Relaxed structures: P-3m1 La2O2S(01-11) on Pnma YCuS2(100)

3 cells of La2O2S(01-11) on 4 of YCuS2(100), with [1-101] along [021]; the film is strained by +2.7% and +1.2% in the plane and −1.1% along its normal. The learned potential PET-MAD placed the film on the substrate, for up to three pairs of terminations. DFT then relaxed up to 6 Å on each side of the interface, with the rest of the substrate held and the rest of the film rigid, and the same atoms of each slab alone.

The strained slab of P-3m1 La2O2S(01-11) alone (36 La, 36 O and 18 S atoms), relaxed in r2SCAN+rVV10:
90
Lattice="7.8602 6.2292 0 -7.8602 6.2292 0 0 0 30.24" pbc="T T F"
O 3.13 2.524 6.788
O -4.73 4.601 6.787
O 3.13 6.677 6.787
S -1.265 4.601 7.324
La 4.186 4.601 7.274
La -3.674 6.677 7.274
S 6.594 6.677 7.324
S -1.266 8.754 7.324
La 4.186 8.754 7.274
La 1 2.525 7.676
La 1 6.678 7.675
La 1 10.831 7.675
O 2.029 4.601 8.396
O -5.831 6.676 8.396
O 2.03 8.754 8.396
O -3.123 2.524 9.58
O 4.737 4.6 9.58
O -3.123 6.676 9.579
La -2.031 4.603 10.279
La 5.829 6.679 10.279
La -2.031 8.755 10.279
S 0.273 2.525 10.501
S 0.272 6.678 10.501
S 0.272 10.831 10.501
La 2.573 4.599 10.694
La -5.287 6.675 10.694
La 2.573 8.751 10.694
O -4.193 4.597 11.382
O 3.667 6.674 11.382
O -4.193 8.75 11.382
O -1.558 4.611 12.675
O 6.302 6.688 12.675
O -1.558 8.764 12.675
La -0.462 2.536 13.403
La -0.462 6.689 13.403
La -0.462 10.842 13.403
S 1.844 4.601 13.572
S -6.016 6.677 13.572
S 1.844 8.753 13.572
La -3.706 4.583 13.743
La 4.155 6.659 13.743
La -3.706 8.735 13.743
O -2.612 2.508 14.473
O 5.248 4.585 14.473
O -2.612 6.661 14.473
O 0.039 2.535 15.766
O 0.039 6.688 15.766
O 0.039 10.84 15.766
La 1.135 4.612 16.494
La -6.725 6.689 16.494
La 1.135 8.765 16.494
S -4.418 4.601 16.662
S 3.442 6.677 16.662
S -4.418 8.753 16.662
La -2.108 2.506 16.833
La 5.752 4.583 16.833
La -2.108 6.659 16.833
O -1.014 4.585 17.564
O 6.846 6.661 17.564
O -1.014 8.737 17.564
O 1.637 4.611 18.857
O -6.223 6.688 18.857
O 1.637 8.764 18.857
La 2.712 2.529 19.53
La -5.148 4.606 19.53
La 2.713 6.682 19.53
S -2.837 2.525 19.723
S 5.023 4.601 19.723
S -2.837 6.678 19.723
La -0.533 0.45 19.944
La -0.533 4.603 19.944
La -0.533 8.755 19.944
O 0.561 2.528 20.635
O 0.561 6.681 20.635
O 0.561 10.833 20.635
O -4.619 4.602 21.818
O 3.241 6.678 21.818
O -4.619 8.754 21.818
La 4.266 4.601 22.539
La -3.594 6.678 22.539
La 4.266 8.754 22.539
La 1.091 2.526 22.943
S -1.319 4.605 22.887
La 1.091 6.678 22.943
S 6.541 6.681 22.887
S -1.319 8.758 22.887
La 1.092 10.831 22.943
O 2.152 4.603 23.426
O -5.709 6.679 23.426
O 2.151 8.755 23.426
